Relaxed surfaces of SbZnNi (F-43m)

Miller indices refer to the conventional cell with roughly a = 5.9 Å. A slab's termination, or an adsorbate's site, needn't be the most stable one. Unless it was free, the lattice is the bulk crystal's, which may come from another functional.

A (111) slab with N added as an adsorbate (NNi9Sb9Zn9), relaxed in RPBE with the first 18 atoms held:
28
Lattice="0 7.3678 0 -6.3807 3.6839 0 0 0 22.9631" pbc="T T F"
Sb -2.127 1.228 5.935
Sb -4.254 4.912 5.935
Sb 0 4.912 5.935
Ni -4.254 2.456 6.766
Ni 0 2.456 6.766
Ni -2.127 6.14 6.766
Zn 0 0 7.534
Zn -2.127 3.684 7.534
Zn -4.254 7.368 7.534
Sb -4.254 2.456 9.363
Sb 0 2.456 9.363
Sb -2.127 6.14 9.363
Ni 0 0 10.232
Ni -2.127 3.684 10.232
Ni -4.254 7.368 10.232
Zn -2.127 1.228 11.1
Zn -4.254 4.912 11.1
Zn 0 4.912 11.1
Sb -2.146 3.647 12.853
Sb -0.177 7.266 12.875
Sb -4.296 7.369 12.853
Ni -0.046 4.794 13.696
Ni -4.196 4.945 13.677
Ni -2.252 8.615 13.696
Zn -2.161 6.12 14.449
Zn -0.04 2.363 14.632
Zn -4.355 9.836 14.632
N -5.495 4.195 14.758

A (111) slab with N added as an adsorbate (NNi9Sb9Zn9), relaxed in RPBE with the first 18 atoms held:
28
Lattice="0 7.3678 0 -6.3807 3.6839 0 0 0 22.9631" pbc="T T F"
Sb -2.127 1.228 5.935
Sb -4.254 4.912 5.935
Sb 0 4.912 5.935
Ni -4.254 2.456 6.766
Ni 0 2.456 6.766
Ni -2.127 6.14 6.766
Zn 0 0 7.534
Zn -2.127 3.684 7.534
Zn -4.254 7.368 7.534
Sb -4.254 2.456 9.363
Sb 0 2.456 9.363
Sb -2.127 6.14 9.363
Ni 0 0 10.232
Ni -2.127 3.684 10.232
Ni -4.254 7.368 10.232
Zn -2.127 1.228 11.1
Zn -4.254 4.912 11.1
Zn 0 4.912 11.1
Sb 0 7.314 12.707
Sb -2.22 3.732 12.925
Sb -4.161 7.416 12.925
Ni 0 5.046 13.646
Ni -1.833 1.269 13.872
Ni -4.548 4.953 13.872
Zn -2.096 6.108 14.488
Zn -4.285 9.792 14.488
N 0 1.225 14.579
Zn 0 3.12 14.925

A (111) slab with N added as an adsorbate (NNi9Sb9Zn9), relaxed in RPBE with the first 18 atoms held:
28
Lattice="0 7.3678 0 -6.3807 3.6839 0 0 0 22.9631" pbc="T T F"
Zn -4.254 2.456 6.1
Zn 0 2.456 6.1
Zn -2.127 6.14 6.1
Ni -2.127 1.228 6.806
Ni -4.254 4.912 6.806
Ni 0 4.912 6.806
Sb 0 0 7.557
Sb -2.127 3.684 7.557
Sb -4.254 7.368 7.557
Zn -2.127 1.228 9.363
Zn -4.254 4.912 9.363
Zn 0 4.912 9.363
Ni 0 0 10.232
Ni -2.127 3.684 10.232
Ni -4.254 7.368 10.232
Sb -4.254 2.456 11.1
Sb 0 2.456 11.1
Sb -2.127 6.14 11.1
Zn -2.171 3.709 12.946
Zn 0 7.317 12.946
Zn -4.21 7.393 12.946
Ni 0 2.456 13.535
Ni -4.254 2.456 13.771
Ni -2.127 6.14 13.771
Sb -2.071 1.26 14.756
Sb 0 4.847 14.756
Sb -4.31 4.944 14.756
N 0 2.456 15.337
